Relaxed point defects in In2ZnGeN4 (I-4)

Each is one defect in a periodic cell, named by the atoms that it adds and removes. Nearby atoms may have rearranged, and its site needn't be the most stable one. Unless it was free, the lattice is the bulk crystal's, which may come from another functional.

Zn in place of one N atom (Ge8In16N31Zn9, charge +3), loosely relaxed in r2SCAN:
64
Lattice="-9.5088 0 0 0 -9.5088 0 -4.7544 -4.7544 9.4259" pbc="T T T"
In -4.607 -9.51 0.012
Ge -2.41 -7.08 0
In -0.022 -4.718 0.017
Ge -7.152 -2.409 0.03
Ge -2.413 -2.414 0.011
Zn -7.404 -9.198 0.398
N -3.386 -8.21 1.145
N -1.321 -6.032 1.116
N -6.103 -5.944 1.144
N -8.174 -3.477 1.144
N -6.151 -1.169 1.13
N -3.438 -3.484 1.152
N -1.456 -1.309 1.195
In -9.466 -7.21 2.293
Zn -2.414 -9.489 2.415
In -4.765 -7.116 2.362
Zn -2.375 -4.762 2.361
Zn -7.155 -4.712 2.398
In -9.532 -2.378 2.381
In -4.74 -2.361 2.417
Zn -6.992 -9.722 2.771
N -8.406 -5.813 3.544
N -3.657 -10.496 3.633
N -10.591 -8.499 3.572
N -5.851 -8.439 3.642
N -3.658 -5.763 3.574
N -10.651 -3.73 3.586
N -5.89 -3.706 3.604
N -8.431 -10.6 3.678
In -2.369 -7.119 4.637
In -2.379 -11.87 4.709
In -7.154 -7.108 4.736
Ge -9.541 -4.78 4.667
Ge -4.76 -4.745 4.701
In -7.131 -11.928 4.801
Ge -9.516 -9.504 4.752
Ge -4.745 -9.477 4.775
N -8.493 -8.382 5.848
N -3.728 -8.303 5.842
N -10.538 -5.898 5.805
N -5.783 -5.847 5.837
N -8.552 -3.668 5.833
N -3.749 -3.612 5.82
N -10.56 -10.614 5.863
N -5.787 -10.601 5.86
In -11.898 -4.766 6.943
Zn -9.492 -11.861 7.038
In -11.881 -9.411 7.016
In -7.184 -4.771 7.014
Zn -4.758 -11.881 7.054
In -7.138 -9.486 7.076
Zn -9.521 -7.121 7.056
Zn -4.785 -7.088 7.076
N -6.102 -12.856 8.245
N -13.022 -10.776 8.252
N -8.295 -10.833 8.309
N -10.792 -8.108 8.318
N -6.014 -8.13 8.317
N -8.242 -6.127 8.295
N -10.842 -12.976 8.392
N -12.982 -5.94 8.442
Ge -11.781 -11.605 9.287
In -9.499 -9.441 9.416
In -5.135 -4.802 9.38

Zn in place of one N atom (Ge8In16N31Zn9, charge +5), loosely relaxed in r2SCAN:
64
Lattice="-9.5088 0 0 0 -9.5088 0 -4.7544 -4.7544 9.4259" pbc="T T T"
Ge -7.132 -2.373 0.008
In -4.722 -0.021 0
N -3.336 -8.291 1.085
N -6.137 -6.115 1.132
N -1.378 -5.97 1.06
N -8.165 -3.475 1.11
N -3.412 -3.504 1.123
N -1.382 -1.306 1.135
N -6.103 -1.241 1.113
Zn -2.386 -9.568 2.357
Zn -7.208 -7.181 2.422
In -4.514 -7.144 2.356
Zn -2.385 -4.7 2.366
Zn -7.129 -4.579 2.36
In -9.522 -2.39 2.358
In -4.731 -2.39 2.363
Zn -6.981 -9.803 2.547
In -9.889 -7.021 2.505
N -5.922 -8.372 3.55
N -8.322 -5.884 3.546
N -8.414 -10.547 3.598
N -3.669 -10.516 3.583
N -10.686 -8.536 3.636
N -3.602 -5.754 3.608
N -10.599 -3.761 3.581
N -5.859 -3.73 3.589
Ge -9.499 -9.515 4.734
Ge -4.769 -9.528 4.717
Ge -9.522 -4.77 4.722
Ge -4.75 -4.745 4.715
In -7.126 -2.408 4.724
In -2.376 -2.378 4.688
In -2.419 -7.123 4.787
In -7.117 -7.132 5.041
N -10.543 -10.636 5.82
N -5.807 -10.623 5.811
N -3.796 -8.372 5.825
N -10.508 -5.908 5.83
N -8.473 -3.672 5.801
N -3.716 -3.626 5.805
N -8.513 -8.432 5.897
N -5.74 -5.821 5.902
Zn -9.468 -11.879 6.978
Zn -4.746 -11.891 6.992
In -11.872 -9.447 6.981
In -11.895 -4.766 7.003
In -7.129 -9.553 7.094
Zn -9.521 -7.141 7.104
Zn -4.76 -7.138 7.1
In -7.15 -4.723 7.086
N -10.726 -12.967 8.24
N -13.015 -10.836 8.24
N -5.969 -12.868 8.294
N -8.288 -10.897 8.299
N -10.801 -8.174 8.318
N -6.025 -8.168 8.293
N -12.969 -6.08 8.309
N -8.243 -6.114 8.293
Ge -11.666 -11.691 9.076
In -4.937 -4.932 9.252
Ge -7.135 -11.892 9.39
In -14.246 -9.473 9.407
In -9.461 -9.459 9.376
Ge -7.147 -7.161 9.406

Zn in place of one N atom (Ge8In16N31Zn9, charge +2, atomic moments summing to 0.7 μB), loosely relaxed in r2SCAN:
64
Lattice="-9.5088 0 0 0 -9.5088 0 -4.7544 -4.7544 9.4259" pbc="T T T"
In -9.505 -4.745 0.009
Ge -7.174 -2.364 0.02
Ge -2.428 -2.423 0.013
Zn -7.547 -9.117 0.708
N -3.395 -8.214 1.122
N -1.327 -6.035 1.107
N -6.071 -5.934 1.104
N -8.171 -3.463 1.136
N -3.454 -3.5 1.145
N -6.183 -1.125 1.138
N -1.494 -1.334 1.207
In -9.5 -7.279 2.262
In -4.759 -7.098 2.339
Zn -2.433 -9.49 2.407
Zn -2.374 -4.769 2.352
Zn -7.148 -4.74 2.354
In -9.534 -2.372 2.37
In -4.743 -2.36 2.394
Zn -6.931 -9.774 2.904
N -8.427 -5.839 3.498
N -3.664 -10.507 3.636
N -10.632 -8.505 3.601
N -3.651 -5.77 3.579
N -10.649 -3.73 3.576
N -5.884 -3.72 3.584
N -8.436 -10.616 3.701
N -5.818 -8.421 3.66
Ge -9.54 -4.792 4.646
In -11.882 -11.877 4.714
In -7.157 -7.09 4.715
In -2.379 -7.115 4.668
Ge -4.752 -4.747 4.701
Ge -9.529 -9.496 4.753
Ge -4.72 -9.47 4.793
In -7.111 -2.449 4.808
N -8.489 -8.369 5.836
N -10.548 -5.88 5.802
N -5.784 -5.851 5.83
N -8.523 -3.695 5.796
N -3.744 -3.619 5.819
N -10.561 -10.602 5.853
N -5.782 -10.601 5.854
N -3.721 -8.309 5.877
Zn -9.458 -11.851 6.989
Zn -9.53 -7.107 7.045
In -7.188 -4.788 7.023
In -11.881 -4.733 7
Zn -4.745 -11.881 7.066
In -7.121 -9.465 7.065
In -11.878 -9.437 7.053
Zn -4.772 -7.063 7.103
N -10.688 -12.902 8.208
N -6.115 -12.86 8.227
N -12.99 -10.813 8.269
N -8.273 -10.806 8.279
N -10.803 -8.073 8.316
N -6.006 -8.131 8.328
N -8.259 -6.129 8.305
N -13.015 -5.924 8.43
Ge -11.738 -11.731 9.288
In -9.424 -14.229 9.39
Ge -7.173 -11.828 9.403
In -9.511 -9.441 9.387
In -5.162 -4.785 9.424

Zn in place of one Ge atom (Ge7In16N32Zn9, charge -2), relaxed in r2SCAN:
64
Lattice="-9.5088 0 0 0 -9.5088 0 -4.7544 -4.7544 9.4259" pbc="T T T"
In -9.51 -9.509 0.03
Ge -7.138 -7.132 0.005
Ge -2.374 -2.377 0.004
N -8.153 -8.239 1.132
N -3.423 -8.237 1.101
N -6.099 -6.01 1.112
N -1.357 -6.002 1.105
N -8.154 -3.506 1.104
N -3.413 -3.498 1.114
N -6.089 -1.273 1.096
N -1.358 -1.27 1.13
Zn -7.126 -9.529 2.357
Zn -2.385 -9.493 2.357
In -9.536 -7.148 2.376
In -4.746 -7.121 2.36
Zn -7.133 -4.753 2.354
Zn -2.377 -4.757 2.355
In -9.485 -2.362 2.376
In -4.767 -2.387 2.359
N -8.314 -10.584 3.516
N -10.71 -8.433 3.518
N -3.658 -10.544 3.584
N -5.855 -8.474 3.584
N -8.394 -5.773 3.582
N -3.643 -5.768 3.594
N -10.628 -3.736 3.582
N -5.87 -3.741 3.593
In -11.872 -11.87 4.726
In -7.151 -11.868 4.691
Zn -9.512 -9.511 4.717
Ge -4.755 -9.51 4.714
In -11.871 -7.149 4.694
In -7.149 -7.147 4.726
Ge -9.509 -4.754 4.711
Ge -4.756 -4.755 4.713
N -5.776 -10.627 5.842
N -3.739 -8.39 5.842
N -10.546 -5.853 5.84
N -5.771 -5.868 5.833
N -8.477 -3.651 5.839
N -3.743 -3.639 5.831
N -10.594 -10.715 5.909
N -8.433 -8.302 5.904
In -11.875 -9.537 7.046
In -7.15 -9.482 7.045
Zn -9.528 -11.894 7.069
Zn -4.755 -11.886 7.071
Zn -9.492 -7.123 7.066
Zn -4.759 -7.134 7.071
In -7.126 -4.763 7.065
In -11.897 -4.744 7.065
N -10.785 -12.93 8.327
N -6.015 -12.92 8.312
N -13.018 -10.865 8.322
N -8.239 -10.864 8.295
N -10.783 -8.153 8.291
N -6.009 -8.153 8.32
N -13.009 -6.098 8.311
N -8.238 -6.086 8.327
Ge -7.133 -11.882 9.423
In -9.511 -9.508 9.39
In -4.757 -9.508 9.423
Ge -11.887 -7.138 9.42
In -9.511 -4.754 9.423

Zn in place of one Ge atom (Ge7In16N32Zn9, charge -1, atomic moments summing to 0.8 μB), loosely relaxed in r2SCAN:
64
Lattice="-9.5088 0 0 0 -9.5088 0 -4.7544 -4.7544 9.4259" pbc="T T T"
In -9.509 -9.51 0.025
Ge -7.136 -7.13 0.004
Ge -2.377 -2.379 0.002
N -8.153 -8.242 1.129
N -3.419 -8.241 1.106
N -6.102 -6.012 1.115
N -1.357 -6.002 1.105
N -8.157 -3.509 1.101
N -3.409 -3.497 1.117
N -6.09 -1.265 1.099
N -1.359 -1.268 1.127
Zn -7.129 -9.527 2.351
Zn -2.382 -9.496 2.352
In -9.533 -7.143 2.362
In -4.751 -7.127 2.358
Zn -7.134 -4.755 2.353
Zn -2.376 -4.756 2.353
In -9.484 -2.367 2.362
In -4.763 -2.383 2.356
N -8.325 -10.579 3.525
N -10.702 -8.434 3.529
N -3.645 -10.539 3.589
N -5.868 -8.482 3.588
N -8.398 -5.78 3.586
N -3.642 -5.771 3.59
N -10.624 -3.729 3.585
N -5.87 -3.738 3.589
In -11.867 -11.869 4.719
In -7.148 -11.872 4.69
Zn -9.513 -9.506 4.699
Ge -4.756 -9.511 4.718
In -7.154 -7.151 4.718
In -11.876 -7.142 4.698
Ge -9.51 -4.755 4.715
Ge -4.757 -4.755 4.703
N -5.778 -10.629 5.84
N -3.738 -8.39 5.84
N -10.545 -5.857 5.841
N -5.776 -5.873 5.828
N -8.477 -3.646 5.837
N -3.738 -3.637 5.827
N -10.571 -10.697 5.925
N -8.455 -8.317 5.923
Zn -9.513 -11.897 7.078
Zn -4.756 -11.888 7.068
In -11.882 -9.518 7.062
In -7.145 -9.502 7.058
Zn -9.507 -7.116 7.08
Zn -4.758 -7.133 7.071
In -11.898 -4.751 7.067
In -7.125 -4.757 7.063
N -10.782 -12.923 8.317
N -6.012 -12.919 8.31
N -13.014 -10.867 8.313
N -8.242 -10.869 8.304
N -10.78 -8.151 8.3
N -6.015 -8.154 8.311
N -13.01 -6.101 8.309
N -8.237 -6.087 8.318
Ge -7.13 -11.886 9.425
In -9.511 -9.508 9.403
In -4.758 -9.51 9.417
Ge -11.888 -7.134 9.425
In -9.509 -4.753 9.421

Zn in place of one In atom (Ge8In15N32Zn9, charge -1), relaxed in r2SCAN:
64
Lattice="-9.5088 0 0 0 -9.5088 0 -4.7544 -4.7544 9.4259" pbc="T T T"
Ge -7.154 -7.134 0.027
Ge -2.352 -7.128 0.028
In -9.518 -4.804 0.05
Ge -7.142 -2.375 0.001
Ge -2.366 -2.378 0.001
In -9.499 -9.458 0.05
N -3.41 -8.253 1.118
N -6.101 -6.007 1.118
N -8.16 -3.494 1.121
N -3.396 -3.497 1.122
N -6.115 -1.254 1.121
N -1.351 -1.256 1.119
N -8.2 -8.179 1.176
N -1.309 -6.08 1.177
Zn -7.165 -9.475 2.342
Zn -2.348 -4.786 2.342
Zn -2.345 -9.476 2.363
Zn -9.509 -7.13 2.355
In -4.755 -7.131 2.352
Zn -7.166 -4.783 2.362
In -9.51 -2.375 2.352
In -4.756 -2.375 2.353
N -10.56 -8.441 3.529
N -8.46 -5.816 3.531
N -8.389 -10.539 3.589
N -3.637 -10.525 3.584
N -5.873 -8.481 3.586
N -3.64 -5.78 3.586
N -10.633 -3.721 3.589
N -5.875 -3.734 3.585
In -2.378 -11.882 4.708
Ge -9.514 -9.486 4.681
Ge -4.751 -9.497 4.707
In -11.836 -7.137 4.651
In -7.182 -7.121 4.652
Ge -9.506 -4.775 4.681
Ge -4.758 -4.765 4.707
In -7.133 -2.377 4.709
N -10.533 -10.613 5.823
N -5.775 -10.62 5.83
N -8.482 -8.394 5.829
N -3.713 -8.374 5.813
N -10.537 -5.866 5.833
N -5.796 -5.885 5.816
N -8.487 -3.648 5.822
N -3.735 -3.641 5.828
Zn -9.509 -11.886 7.067
Zn -4.754 -11.887 7.071
In -11.891 -9.504 7.064
In -7.129 -9.503 7.066
Zn -9.509 -7.132 7.061
Zn -4.754 -7.133 7.067
In -11.892 -4.759 7.067
In -7.128 -4.758 7.064
N -10.785 -12.908 8.309
N -6.021 -12.914 8.3
N -12.998 -10.857 8.3
N -8.234 -10.863 8.311
N -10.776 -8.15 8.304
N -6.004 -8.173 8.319
N -13.017 -6.09 8.319
N -8.244 -6.11 8.304
In -9.508 -9.51 9.419
In -9.511 -4.752 9.42

Ge in place of one N atom (Ge9In16N31Zn8, charge +1, atomic moments summing to 1.4 μB), loosely relaxed in r2SCAN:
64
Lattice="-9.5088 0 0 0 -9.5088 0 -4.7544 -4.7544 9.4259" pbc="T T T"
In -4.724 -9.484 0.007
Ge -7.118 -2.364 0.015
Ge -2.403 -2.41 0.018
N -3.377 -8.223 1.128
N -1.38 -5.957 1.092
N -6.002 -5.896 1.102
N -8.147 -3.461 1.133
N -3.402 -3.504 1.141
N -6.058 -1.264 1.141
Ge -8.076 -8.424 1.245
N -1.429 -1.315 1.171
In -4.73 -7.095 2.349
Zn -2.384 -9.498 2.382
Zn -7.114 -4.727 2.351
Zn -2.388 -4.719 2.383
In -9.5 -2.357 2.373
In -4.703 -2.407 2.394
In -9.741 -6.987 2.525
Zn -6.882 -9.812 2.691
N -3.626 -10.53 3.619
N -5.799 -8.459 3.638
N -3.63 -5.763 3.611
N -8.392 -5.728 3.6
N -10.626 -3.706 3.602
N -5.858 -3.727 3.614
N -8.387 -10.594 3.692
N -10.69 -8.488 3.679
In -11.867 -11.869 4.745
Ge -9.497 -9.489 4.745
In -7.128 -7.111 4.686
Ge -9.517 -4.715 4.73
Ge -4.74 -4.746 4.737
Ge -4.701 -9.502 4.761
In -2.411 -7.088 4.781
In -7.085 -2.421 4.798
N -8.464 -8.358 5.831
N -5.778 -5.868 5.84
N -10.527 -5.839 5.845
N -8.479 -3.638 5.845
N -10.517 -10.601 5.85
N -5.748 -10.612 5.856
N -3.721 -8.364 5.871
N -3.715 -3.628 5.853
Zn -9.438 -11.832 7.029
In -7.17 -4.784 7.047
Zn -4.716 -11.874 7.089
In -7.096 -9.47 7.054
In -11.838 -9.44 7.053
Zn -9.495 -7.096 7.06
Zn -4.769 -7.134 7.067
In -11.86 -4.712 7.095
N -10.652 -12.868 8.232
N -6.049 -12.892 8.256
N -12.951 -10.793 8.262
N -8.212 -10.819 8.277
N -10.749 -8.101 8.305
N -6.004 -8.139 8.325
N -12.978 -6.111 8.283
N -8.245 -6.109 8.326
Ge -11.697 -11.724 9.304
In -4.993 -4.938 9.275
Ge -7.135 -11.862 9.408
In -14.228 -9.492 9.424
In -9.448 -9.443 9.375

Ge in place of one N atom (Ge9In16N31Zn8, charge +3), loosely relaxed in r2SCAN:
64
Lattice="-9.5088 0 0 0 -9.5088 0 -4.7544 -4.7544 9.4259" pbc="T T T"
In -9.457 -4.775 0.006
Ge -2.45 -2.47 0.029
Ge -7.16 -2.349 0.045
In -0.615 -0.09 0.001
Ge -7.693 -9.148 0.691
N -3.371 -8.216 1.111
N -6.095 -6.017 1.087
N -1.327 -6.017 1.095
N -8.157 -3.453 1.135
N -3.5 -3.531 1.138
N -6.21 -1.03 1.136
N -1.545 -1.4 1.263
In -9.593 -7.208 2.349
In -4.744 -7.113 2.34
Zn -7.131 -4.764 2.333
Zn -2.456 -9.491 2.429
Zn -2.388 -4.761 2.358
In -9.523 -2.383 2.389
In -4.728 -2.35 2.407
Zn -6.966 -9.733 2.942
N -8.42 -5.826 3.495
N -3.67 -10.502 3.648
N -10.649 -8.516 3.614
N -3.64 -5.788 3.581
N -10.656 -3.735 3.577
N -5.869 -3.735 3.558
N -8.439 -10.626 3.725
N -5.813 -8.413 3.673
Ge -9.537 -4.784 4.643
In -11.871 -11.866 4.713
In -7.161 -7.081 4.704
In -2.388 -7.12 4.7
Ge -4.735 -4.749 4.688
Ge -9.525 -9.49 4.763
Ge -4.727 -9.477 4.803
In -7.077 -2.451 4.786
N -8.491 -3.69 5.749
N -8.479 -8.36 5.836
N -10.53 -5.891 5.802
N -5.782 -5.839 5.822
N -3.734 -3.62 5.807
N -10.56 -10.585 5.852
N -5.774 -10.609 5.867
N -3.721 -8.323 5.903
Zn -9.387 -11.817 6.923
Zn -4.88 -7.129 7.023
In -7.205 -4.781 6.994
In -11.828 -4.688 6.971
Zn -4.729 -11.897 7.062
In -11.882 -9.466 7.076
In -7.112 -9.46 7.063
Zn -9.517 -7.11 7.052
N -10.556 -12.879 8.09
N -6.121 -12.846 8.22
N -12.958 -10.885 8.29
N -8.265 -10.774 8.275
N -10.823 -8.046 8.319
N -8.234 -6.139 8.309
N -5.977 -8.138 8.352
N -12.923 -5.683 8.616
Ge -11.645 -11.845 9.212
In -9.404 -14.203 9.345
Ge -7.179 -11.803 9.393
In -9.558 -9.472 9.392

Ge in place of one N atom (Ge9In16N31Zn8, charge +5), loosely relaxed in r2SCAN:
64
Lattice="-9.5088 0 0 0 -9.5088 0 -4.7544 -4.7544 9.4259" pbc="T T T"
In -0.011 -4.722 -0.001
Ge -7.135 -2.488 0.033
Ge -2.413 -2.436 0.019
In -4.52 -0.02 0.02
Ge -7.41 -9.305 0.404
N -3.357 -8.203 1.145
N -1.336 -6 1.084
N -8.176 -3.502 1.147
N -6.172 -1.147 1.09
N -6.099 -5.959 1.162
N -3.45 -3.482 1.156
N -1.459 -1.334 1.211
Zn -2.405 -9.494 2.42
In -4.738 -7.123 2.366
In -9.633 -7.049 2.438
Zn -7.154 -4.715 2.404
Zn -2.391 -4.743 2.367
In -9.524 -2.391 2.386
In -4.726 -2.364 2.434
Zn -7.009 -9.685 2.833
N -3.657 -10.486 3.624
N -10.612 -8.5 3.587
N -5.839 -8.426 3.642
N -8.399 -5.777 3.574
N -3.648 -5.763 3.575
N -10.654 -3.733 3.587
N -5.888 -3.71 3.589
N -8.438 -10.601 3.674
In -2.38 -11.863 4.692
Ge -9.51 -9.496 4.747
In -7.158 -7.104 4.726
In -2.4 -7.118 4.677
Ge -9.546 -4.751 4.688
Ge -4.757 -4.742 4.688
Ge -4.747 -9.484 4.77
In -7.112 -2.418 4.78
N -10.566 -10.609 5.849
N -8.489 -8.379 5.841
N -10.525 -5.9 5.814
N -5.783 -5.838 5.825
N -8.544 -3.649 5.834
N -3.75 -3.603 5.806
N -5.786 -10.602 5.856
N -3.741 -8.314 5.853
Zn -9.368 -11.754 6.922
In -11.911 -4.768 6.891
Zn -4.756 -11.884 7.028
In -11.881 -9.414 6.999
Zn -4.886 -7.156 6.994
In -7.187 -4.764 6.987
In -7.133 -9.483 7.065
Zn -9.506 -7.125 7.055
N -6.084 -12.846 8.234
N -13.018 -10.807 8.253
N -8.298 -10.837 8.307
N -10.778 -8.132 8.306
N -6.007 -8.135 8.319
N -8.212 -6.141 8.282
N -12.903 -5.868 8.541
N -10.989 -13.123 8.585
Ge -11.697 -11.522 9.229
In -5.229 -4.864 9.323
Ge -7.156 -11.836 9.411
In -9.479 -9.442 9.423

Ge in place of one N atom (Ge9In16N31Zn8, charge -1), loosely relaxed in r2SCAN:
64
Lattice="-9.5088 0 0 0 -9.5088 0 -4.7544 -4.7544 9.4259" pbc="T T T"
In -4.778 -9.502 -0.001
Ge -2.409 -2.407 -0.001
N -3.409 -8.241 1.108
N -6.018 -5.897 1.07
N -1.446 -5.945 1.081
N -8.171 -3.488 1.111
N -3.4 -3.511 1.123
N -6.037 -1.349 1.12
N -1.428 -1.31 1.129
Ge -8.085 -8.388 1.303
In -4.777 -7.12 2.325
Zn -7.137 -4.751 2.337
In -9.512 -2.352 2.347
Zn -2.382 -9.505 2.357
Zn -2.411 -4.732 2.375
In -4.711 -2.431 2.38
In -9.708 -6.993 2.467
Zn -6.922 -9.781 2.598
N -3.629 -10.556 3.604
N -5.788 -8.491 3.642
N -3.659 -5.781 3.595
N -8.42 -5.692 3.621
N -10.646 -3.707 3.591
N -5.87 -3.742 3.607
N -8.395 -10.623 3.688
N -10.721 -8.484 3.673
In -7.164 -7.137 4.613
In -11.884 -11.887 4.744
Ge -9.521 -9.504 4.707
Ge -4.7 -9.518 4.748
Ge -4.764 -4.771 4.73
Ge -9.532 -4.707 4.734
In -2.423 -7.097 4.766
In -7.103 -2.428 4.779
N -10.533 -10.614 5.831
N -5.759 -10.627 5.839
N -8.483 -8.374 5.8
N -5.811 -5.898 5.813
N -10.554 -5.835 5.841
N -3.739 -3.65 5.849
N -3.73 -8.384 5.857
N -8.489 -3.638 5.85
Zn -9.459 -11.846 7.02
In -11.848 -9.452 7.038
In -7.118 -9.485 7.026
Zn -4.793 -7.159 7.047
Zn -9.508 -7.108 7.033
In -7.178 -4.801 7.044
Zn -4.751 -11.889 7.089
In -11.895 -4.735 7.119
N -10.679 -12.865 8.214
N -6.09 -12.908 8.229
N -12.974 -10.789 8.222
N -12.998 -6.184 8.236
N -8.232 -10.83 8.255
N -6.031 -8.161 8.303
N -10.744 -8.13 8.279
N -8.269 -6.12 8.31
Ge -11.774 -11.764 9.313
In -4.897 -4.869 9.311
Ge -7.155 -11.876 9.392
In -9.452 -9.455 9.365
In -4.753 -9.527 9.412
Ge -11.882 -7.147 9.412

Ge in place of one N atom (Ge9In16N31Zn8, charge +2, atomic moments summing to 0.7 μB), loosely relaxed in r2SCAN:
64
Lattice="-9.5088 0 0 0 -9.5088 0 -4.7544 -4.7544 9.4259" pbc="T T T"
In -9.477 -4.738 0.014
Ge -2.417 -2.407 0.028
Ge -7.749 -8.826 1.099
N -3.381 -8.217 1.128
N -1.314 -6.022 1.119
N -6.022 -5.924 1.097
N -8.149 -3.432 1.128
N -6.326 -0.958 1.096
N -3.45 -3.464 1.169
N -1.44 -1.313 1.169
In -4.731 -7.091 2.349
Zn -7.114 -4.723 2.325
Zn -2.389 -9.495 2.367
Zn -2.379 -4.736 2.372
In -9.511 -2.348 2.373
In -4.764 -2.319 2.388
In -9.595 -7.126 2.451
Zn -6.921 -9.741 3.066
N -8.38 -5.762 3.546
N -3.636 -10.504 3.612
N -10.646 -8.511 3.633
N -3.626 -5.766 3.6
N -10.628 -3.709 3.584
N -5.863 -3.71 3.577
N -5.754 -8.398 3.72
N -8.429 -10.646 3.769
In -11.866 -11.864 4.724
In -7.135 -7.069 4.727
In -2.385 -7.106 4.73
Ge -9.519 -4.742 4.684
Ge -4.731 -4.733 4.71
Ge -9.521 -9.493 4.783
Ge -4.665 -9.491 4.808
In -7.073 -2.469 4.838
N -8.469 -8.355 5.841
N -10.52 -5.861 5.808
N -5.778 -5.832 5.835
N -8.491 -3.675 5.831
N -3.72 -3.61 5.825
N -10.554 -10.588 5.877
N -5.744 -10.609 5.865
N -3.677 -8.355 5.897
Zn -9.417 -11.822 6.998
Zn -4.791 -7.131 7.042
In -11.857 -4.718 7.029
Zn -4.707 -11.884 7.092
In -7.1 -9.471 7.064
In -11.844 -9.442 7.119
Zn -9.509 -7.09 7.059
In -7.177 -4.783 7.055
N -10.634 -12.872 8.16
N -13.019 -6.088 8.217
N -6.057 -12.885 8.255
N -12.957 -10.838 8.317
N -8.219 -10.807 8.297
N -6.012 -8.141 8.338
N -8.261 -6.112 8.332
N -10.754 -8.051 8.353
Ge -11.659 -11.774 9.291
In -5.027 -4.926 9.268
In -9.452 -14.19 9.379
Ge -7.13 -11.858 9.414
In -9.466 -9.437 9.4
Ge -11.952 -7.073 9.402

Ge in place of one N atom (Ge9In16N31Zn8, charge +4, atomic moments summing to 0.7 μB), loosely relaxed in r2SCAN:
64
Lattice="-9.5088 0 0 0 -9.5088 0 -4.7544 -4.7544 9.4259" pbc="T T T"
In -4.585 -9.503 0.017
Ge -7.11 -2.537 0.016
Ge -2.447 -2.432 0.01
Ge -7.209 -6.787 0.056
Ge -7.433 -9.433 0.461
N -3.378 -8.202 1.135
N -1.359 -5.992 1.09
N -8.18 -3.512 1.143
N -3.455 -3.507 1.138
N -6.107 -1.252 1.086
N -6.081 -5.902 1.185
N -1.478 -1.343 1.204
In -9.459 -7.086 2.276
Zn -2.395 -9.47 2.407
In -4.743 -7.095 2.36
Zn -2.383 -4.753 2.361
Zn -7.133 -4.689 2.432
In -9.523 -2.389 2.375
In -4.713 -2.377 2.426
Zn -7.009 -9.686 2.852
N -10.553 -8.456 3.52
N -3.643 -10.484 3.615
N -5.833 -8.42 3.635
N -8.393 -5.763 3.582
N -3.64 -5.757 3.588
N -10.65 -3.728 3.579
N -5.864 -3.695 3.626
N -8.43 -10.619 3.682
In -2.343 -7.107 4.635
In -2.375 -11.867 4.684
Ge -9.509 -9.476 4.713
In -7.15 -7.086 4.725
Ge -9.546 -4.756 4.678
Ge -4.737 -4.74 4.712
In -7.102 -11.925 4.797
Ge -4.728 -9.474 4.761
N -10.561 -10.593 5.813
N -8.487 -8.371 5.825
N -3.706 -8.304 5.824
N -10.531 -5.874 5.826
N -5.773 -5.835 5.842
N -8.551 -3.646 5.837
N -3.731 -3.597 5.83
N -5.775 -10.587 5.853
Zn -9.368 -11.725 6.9
Zn -4.746 -11.865 7.05
In -11.881 -9.445 6.999
Zn -4.837 -7.152 6.998
Zn -9.511 -7.12 7.044
In -7.196 -4.764 6.989
In -11.884 -4.736 6.95
In -7.136 -9.471 7.053
N -6.083 -12.854 8.235
N -13.039 -10.746 8.241
N -8.286 -10.845 8.286
N -10.761 -8.16 8.275
N -6.029 -8.109 8.3
N -8.243 -6.117 8.285
N -12.911 -5.948 8.499
N -11.121 -13.1 8.727
In -5.239 -4.908 9.291
Ge -7.156 -11.837 9.416
In -9.496 -9.482 9.407
In -4.808 -9.457 9.415

Ge in place of one Zn atom (Ge9In16N32Zn7, charge +2), relaxed in r2SCAN:
64
Lattice="-9.5088 0 0 0 -9.5088 0 -4.7544 -4.7544 9.4259" pbc="T T T"
In -4.771 -9.472 0.009
In -4.737 -4.79 0.007
In -9.506 -4.75 0.001
Ge -2.381 -2.423 -0.001
In -0.002 -0.005 0.001
N -8.156 -8.252 1.115
N -3.401 -8.256 1.112
N -6.108 -6.007 1.11
N -1.354 -6.01 1.115
N -8.127 -3.483 1.097
N -3.422 -3.501 1.115
N -6.088 -1.252 1.112
N -1.383 -1.272 1.096
In -9.509 -7.132 2.339
Zn -7.135 -9.504 2.354
Zn -2.384 -9.514 2.354
In -4.755 -7.132 2.353
Zn -7.125 -4.752 2.353
Zn -2.375 -4.761 2.354
In -9.509 -2.378 2.352
In -4.755 -2.376 2.366
N -8.407 -10.505 3.611
N -3.638 -10.532 3.593
N -10.632 -8.464 3.594
N -5.878 -8.485 3.597
N -8.389 -5.798 3.594
N -3.634 -5.776 3.597
N -10.614 -3.758 3.61
N -5.874 -3.73 3.592
Ge -9.553 -9.507 4.709
Ge -4.755 -9.514 4.712
In -7.095 -7.113 4.693
In -2.414 -7.148 4.695
Ge -9.465 -4.757 4.709
Ge -4.754 -4.748 4.711
In -7.136 -2.375 4.702
In -2.374 -2.379 4.701
N -10.533 -10.622 5.84
N -5.791 -10.624 5.83
N -3.739 -8.394 5.84
N -5.772 -5.867 5.842
N -8.486 -3.64 5.839
N -3.72 -3.636 5.828
N -8.547 -8.317 5.918
N -10.471 -5.944 5.92
In -11.913 -9.535 7.048
Zn -9.508 -11.887 7.067
Zn -4.755 -11.887 7.068
In -7.109 -9.534 7.084
Ge -9.508 -7.133 7.066
Zn -4.755 -7.132 7.068
In -11.911 -4.728 7.084
In -7.107 -4.729 7.05
N -10.697 -8.093 8.213
N -8.322 -6.171 8.215
N -10.775 -12.902 8.293
N -6.018 -12.922 8.307
N -8.244 -10.87 8.294
N -13.001 -10.85 8.306
N -6.021 -8.156 8.293
N -12.997 -6.107 8.293
Ge -11.891 -11.885 9.424
Ge -7.126 -11.888 9.425
Ge -11.882 -7.088 9.425
